Relaxed surfaces of GeO5Ba3 (P4/mmm)

Miller indices refer to the conventional cell with roughly a = 3.9 Å, c = 9.4 Å. A slab's termination, or an adsorbate's site, needn't be the most stable one. Unless it was free, the lattice is the bulk crystal's, which may come from another functional.

A (210) slab (18 Ba, 6 Ge and 30 O atoms), relaxed in r2SCAN with the first 22 atoms held:
54
Lattice="8.9004 0 0 0 9.2453 0 0 0 26.4805" pbc="T T F"
O 7.12 0 11.46
Ba 2.67 1.868 11.46
O 2.67 4.623 11.46
Ba 2.67 7.377 11.46
O 0.89 0 12.35
Ge 5.34 0 12.35
O 5.34 1.885 12.35
Ba 5.34 4.623 12.35
O 5.34 7.36 12.35
O 3.56 0 13.24
Ba 8.01 1.868 13.24
O 8.01 4.623 13.24
Ba 8.01 7.377 13.24
Ge 1.78 0 14.13
O 6.23 0 14.13
O 1.78 1.885 14.13
Ba 1.78 4.623 14.13
O 1.78 7.36 14.13
O 0 0 15.02
Ba 4.45 1.868 15.02
O 4.45 4.623 15.02
Ba 4.45 7.377 15.02
Ba 1.008 1.603 7.833
O 3.927 1.299 8.115
O 1.405 3.852 8.464
O 3.962 7.431 8.544
Ba 3.566 4.793 8.758
O 8.012 0.048 8.861
Ge 3.602 9.077 8.976
Ba 6.288 1.919 9.628
Ba 6.455 7.261 9.601
O 1.956 9.224 9.602
O 6.114 4.558 9.883
O 4.559 0.021 10.528
O 0.075 1.828 10.543
Ba 0.08 4.584 10.463
Ge 8.797 9.211 10.529
O 0.036 7.369 10.63
O 7.084 1.876 15.851
O 7.045 7.417 15.938
Ge 7.223 0.034 15.952
Ba 7.041 4.661 16.017
O 2.561 9.225 15.953
O 1.007 4.687 16.598
O 5.164 0.021 16.879
Ba 0.665 1.985 16.879
Ba 0.832 7.326 16.853
Ge 3.517 0.169 17.505
O 8.008 9.198 17.62
Ba 3.554 4.452 17.72
O 3.158 1.815 17.937
O 5.714 5.393 18.016
O 3.192 7.948 18.367
Ba 6.112 7.642 18.647

A (001) slab (6 Ba, 2 Ge and 10 O atoms), relaxed in r2SCAN with the first 7 atoms held:
18
Lattice="3.9804 0 0 0 3.9804 0 0 0 31.5531" pbc="T T F"
Ge 0 0 12.523
O 1.99 0 12.523
O 0 1.99 12.523
O 0 0 14.408
Ba 1.99 1.99 14.391
Ba 0 0 17.145
O 1.99 1.99 17.145
Ba 0 0 7.944
O 1.99 1.99 7.994
O 0 0 10.626
Ba 1.99 1.99 10.659
O 0 0 19.88
Ba 1.99 1.99 19.898
Ge 0 0 21.769
O 1.99 0 21.774
O 0 1.99 21.774
O 0 0 23.621
Ba 1.99 1.99 23.642

A (110) slab (12 Ba, 4 Ge and 20 O atoms), relaxed in r2SCAN with the first 16 atoms held:
36
Lattice="5.6291 0 0 0 9.2453 0 0 0 27.0582" pbc="T T F"
Ge 0 0 12.122
O 0 1.885 12.122
Ba 2.815 1.868 12.122
Ba 0 4.623 12.122
O 2.815 4.623 12.122
O 0 7.36 12.122
Ba 2.815 7.377 12.122
O 1.407 0 13.529
O 4.222 0 13.529
Ge 2.815 0 14.936
Ba 0 1.868 14.936
O 2.815 1.885 14.936
O 0 4.623 14.936
Ba 2.815 4.623 14.936
Ba 0 7.377 14.936
O 2.815 7.36 14.936
O 4.69 0 8.053
O 2.788 1.719 9.105
O 2.788 7.526 9.105
Ge 3.335 0 9.175
Ba 0.205 1.905 9.278
Ba 2.982 4.623 9.35
Ba 0.205 7.34 9.278
O 5.414 4.623 9.562
O 1.277 0 10.773
O 4.193 0 10.769
O 1.378 0 16.289
O 4.092 0 16.285
O 2.6 4.623 17.497
Ba 0.167 4.623 17.709
Ba 3.019 1.905 17.78
Ba 3.019 7.34 17.78
Ge 0.52 0 17.883
O 5.603 1.719 17.953
O 5.603 7.526 17.953
O 1.876 0 19.006

A (211) slab (18 Ba, 6 Ge and 30 O atoms), relaxed in r2SCAN with the first 21 atoms held:
54
Lattice="8.9004 0 0 -3.5602 9.4151 0 0 0 25.9346" pbc="T T F"
Ba 4.45 2.676 11.043
O 0 0.841 11.396
Ba -1.78 5.549 11.396
Ba 0.89 8.422 11.749
O 7.12 2.861 11.914
O 2.67 1.01 12.27
Ge 7.12 1.01 12.27
O 0.89 5.717 12.27
O 3.56 8.574 12.626
Ba 0.89 3.012 12.791
O 5.34 1.178 13.144
Ba 3.56 5.885 13.144
Ba -2.67 8.759 13.497
O 3.56 3.197 13.661
Ge 3.56 1.346 14.018
O 8.01 1.346 14.018
O 6.23 6.054 14.018
O 0 8.91 14.374
Ba 6.23 3.349 14.539
O 1.78 1.514 14.892
Ba 0 6.222 14.892
O 6.762 0.145 7.844
Ba 5.611 4.88 8.035
Ba -0.566 7.873 8.323
O 5.65 2.586 8.555
Ge 5.544 0.818 8.84
O 0.979 0.188 8.866
O -1.02 5.163 8.893
Ba -0.599 2.263 8.992
O 3.882 0.579 9.265
O 1.658 7.394 9.386
Ba 1.696 5.097 9.786
Ba 4.27 8.08 9.807
O 1.806 2.438 10.22
O 4.578 5.366 10.229
Ge 1.624 0.631 10.506
O 6.304 0.71 10.536
O -1.635 8.234 10.876
Ba 2.721 9.044 15.246
O 2.761 6.269 15.449
O -0.111 3.502 15.467
Ge 0.133 1.641 15.813
O 4.363 1.665 15.786
O 5.337 9.231 16.078
Ba 2.608 3.751 16.273
Ba 5.327 6.577 16.568
O 6.911 1.778 16.88
O -1.179 6.377 17.14
Ba -1 9.382 17.199
Ge 5.251 2.134 17.332
O 5.221 3.918 17.294
O 0.896 2.071 17.417
Ba -0.924 3.958 17.982
O 4.396 1.257 18.509

A (112) slab (15 Ba, 5 Ge and 25 O atoms), relaxed in r2SCAN:
45
Lattice="5.6291 0 0 0 10.8241 0 0 0 27.82" pbc="T T F"
O 3.011 8.435 7.967
Ba 5.396 7.87 8.096
O 0.792 10.149 8.081
Ge 2.231 9.623 8.962
Ba 0.018 3.936 9.268
O 3.25 3.992 9.538
O 2.798 0.193 9.891
Ba 5.378 0.173 10.193
O 1.446 8.635 10.288
O 0.105 6.225 10.426
O 4.42 8.569 10.406
Ba 2.891 6.359 10.48
O 0.104 2.533 11.418
Ba 2.814 2.515 11.465
Ge 0.067 7.895 11.503
Ba 2.874 9.478 12.457
O 0.098 9.556 12.536
O 1.412 7.174 12.649
O 4.265 7.141 12.715
Ba 0.055 4.839 12.94
O 2.827 4.844 12.968
Ba 0.049 1.021 13.91
O 3.069 1.021 13.91
Ge 2.92 6.433 13.91
Ba 0.055 8.027 14.88
O 2.827 8.022 14.852
O 4.265 5.725 15.105
O 1.412 5.692 15.171
O 0.098 3.31 15.284
Ba 2.874 3.388 15.363
Ge 0.067 4.971 16.317
O 0.104 10.333 16.402
Ba 2.814 10.351 16.355
Ba 2.891 6.507 17.34
O 4.42 4.297 17.414
O 0.105 6.641 17.394
O 1.446 4.231 17.532
Ba 5.378 1.869 17.627
O 2.798 1.849 17.929
O 3.25 8.874 18.282
Ba 0.018 8.93 18.552
Ge 2.231 3.243 18.858
O 0.792 2.717 19.739
Ba 5.396 4.996 19.724
O 3.011 4.431 19.853

A (111) slab (24 Ba, 8 Ge and 40 O atoms), relaxed in r2SCAN:
72
Lattice="10.0657 0 0 -3.148 10.8091 0 0 0 26.5702" pbc="T T F"
O -2.325 9.25 6.777
Ge -2.468 10.6 7.745
O 2.056 0.759 8.093
Ba -0.39 7.932 8.133
Ba 0.844 3.327 8.373
O 0.808 5.807 8.575
O 9.459 0.3 8.731
O 7.776 6.453 9.131
Ba 4.295 1.128 9.292
O 8.539 3.521 9.285
Ba 2.943 6.554 9.329
O 3.464 3.77 9.488
O 1.811 9.174 9.52
Ba 6.114 4.463 9.717
O 5.363 7.561 9.989
Ba 4.341 10.021 10.069
O 6.696 1.831 10.161
Ge 7.074 7.465 10.377
Ge 8.387 2.482 10.716
O -1.607 8.557 10.661
Ba -0.487 5.515 10.943
O 0.221 2.828 11.075
Ba 0.894 0.24 11.209
O 3.452 0.922 11.78
O 7.059 6.391 11.838
O 8.5 1.036 11.887
Ba 2.752 3.675 11.87
O 2.03 6.386 11.867
Ba 1.088 9.051 11.911
O 7.737 3.71 11.954
O 6.038 9.241 12.129
O 5.251 4.407 12.589
Ba 5.907 1.718 12.742
Ba 4.497 7.152 12.726
O 3.52 9.878 12.806
Ge 6.97 4.95 13.207
Ge 5.292 10.347 13.363
Ba -0.563 2.77 13.828
O -1.324 5.418 13.764
Ba -2.302 8.145 13.844
O 0.092 0.08 13.981
O 6.224 6.056 14.442
O 7.672 0.777 14.616
Ba 2.592 0.813 14.701
O 6.91 3.451 14.683
Ba 1.108 6.246 14.659
O 0.165 8.911 14.703
O 5.203 8.906 14.732
O 1.891 3.566 14.79
Ba 4.45 4.248 15.361
O 5.123 1.66 15.496
Ba 2.683 9.782 15.627
Ge 7.022 2.006 15.854
O 3.803 6.74 15.909
Ge 5.187 7.832 16.194
O 8.714 2.656 16.409
Ba 7.92 5.276 16.501
O 6.899 7.735 16.581
Ba 9.295 0.025 16.853
O 1.88 0.717 17.083
O 0.385 6.123 17.05
Ba -0.747 8.742 17.241
O 6.87 0.966 17.285
Ba 1.049 3.36 17.278
O 4.486 8.844 17.439
O 5.95 4.188 17.839
O 1.388 9.489 17.995
Ba 4.499 1.161 18.197
Ba 2.585 7.365 18.437
O 3.288 3.729 18.477
Ge 4.664 4.697 18.825
O 4.521 6.047 19.794

A (211) slab (36 Ba, 12 Ge and 60 O atoms), relaxed in r2SCAN with the first 40 atoms held:
108
Lattice="10.0657 0 0 -3.7697 16.6502 0 0 0 26.2878" pbc="T T F"
Ba -1.098 8.027 11.396
O 3.935 8.027 11.396
O -2.983 16.353 11.396
Ba 2.05 16.353 11.396
Ba 0.645 4.514 11.749
Ba 3.793 12.839 11.749
O 3.306 0.653 11.914
O 6.454 8.978 11.914
Ge 1.574 1.308 12.27
O 3.148 5.47 12.27
O 8.181 5.47 12.27
Ge 4.722 9.633 12.27
O 1.263 13.796 12.27
O 6.296 13.796 12.27
O -0.158 1.963 12.626
O 2.99 10.288 12.626
Ba 5.651 6.427 12.791
Ba -1.267 14.752 12.791
O 2.361 2.913 13.144
Ba 7.394 2.913 13.144
Ba 0.476 11.238 13.144
O 5.509 11.238 13.144
Ba 2.219 7.725 13.497
Ba 5.367 16.05 13.497
O 4.88 3.864 13.661
O -2.038 12.189 13.661
O 1.574 0.356 14.018
O 6.607 0.356 14.018
Ge 3.148 4.519 14.018
O -0.311 8.681 14.018
O 4.722 8.681 14.018
Ge 6.296 12.844 14.018
O 1.416 5.174 14.374
O 4.564 13.499 14.374
Ba 4.077 1.313 14.539
Ba 7.225 9.638 14.539
Ba -1.098 6.124 14.892
O 3.935 6.124 14.892
O -2.983 14.449 14.892
Ba 2.05 14.449 14.892
O 4.758 10.284 7.755
Ba 5.517 1.519 8.022
O 0.903 1.803 7.969
Ba 0.671 6.314 8.331
Ba 3.985 14.649 8.288
O 3.396 2.446 8.573
Ge 1.643 3.087 8.942
O 3.086 7.344 8.871
Ge 4.5 11.46 8.949
O 6.233 15.623 8.886
O 1.574 15.803 8.879
Ba -1.408 16.592 9.042
O -0.083 3.978 9.134
Ba 5.598 8.164 9.113
O 2.867 12.2 9.084
O 8.327 7.058 9.162
O 5.548 12.821 9.287
O 2.355 4.715 9.591
Ba 0.456 13.157 9.747
Ba 9.188 1.351 9.847
Ba 7.459 4.87 9.771
Ba 2.158 9.518 10.01
O 6.571 2.097 10.173
O 4.937 5.763 10.222
O -2.014 14.069 10.248
Ge 3.19 6.406 10.437
O 4.701 10.511 10.506
Ge 6.391 14.852 10.529
O 1.56 2.209 10.598
O -0.14 10.838 10.788
O 4.545 15.24 10.828
O 1.37 7.021 10.852
Ba 4.121 3.263 11.027
Ba 7.273 11.554 11.018
Ba 0.597 2.598 15.269
Ba 3.749 10.889 15.261
O 6.5 7.131 15.436
O 8.01 3.314 15.5
O -0.445 15.562 15.46
O 6.31 11.943 15.69
O 3.169 3.641 15.782
Ge -2.291 15.95 15.759
Ge 4.68 7.746 15.851
O 9.884 0.083 16.039
O 2.933 8.389 16.065
O 1.299 12.055 16.115
Ba 5.712 4.634 16.278
Ba -1.318 12.801 16.441
Ba 7.414 0.995 16.541
Ba 0.411 9.282 16.516
O 5.515 9.437 16.697
O 2.322 1.331 17.001
O -0.457 7.094 17.126
O 5.003 1.952 17.204
Ba 2.272 5.988 17.175
O -2.113 10.174 17.154
Ba 5.508 14.21 17.246
Ge 3.37 2.692 17.339
Ge 6.227 11.065 17.346
O 4.784 6.808 17.417
O 2.526 14.999 17.409
O -2.132 15.18 17.402
O 4.474 11.706 17.715
Ba 7.199 7.838 17.957
Ba 0.115 16.154 18
O 6.967 12.349 18.319
Ba 2.353 12.633 18.266
O 3.112 3.868 18.533
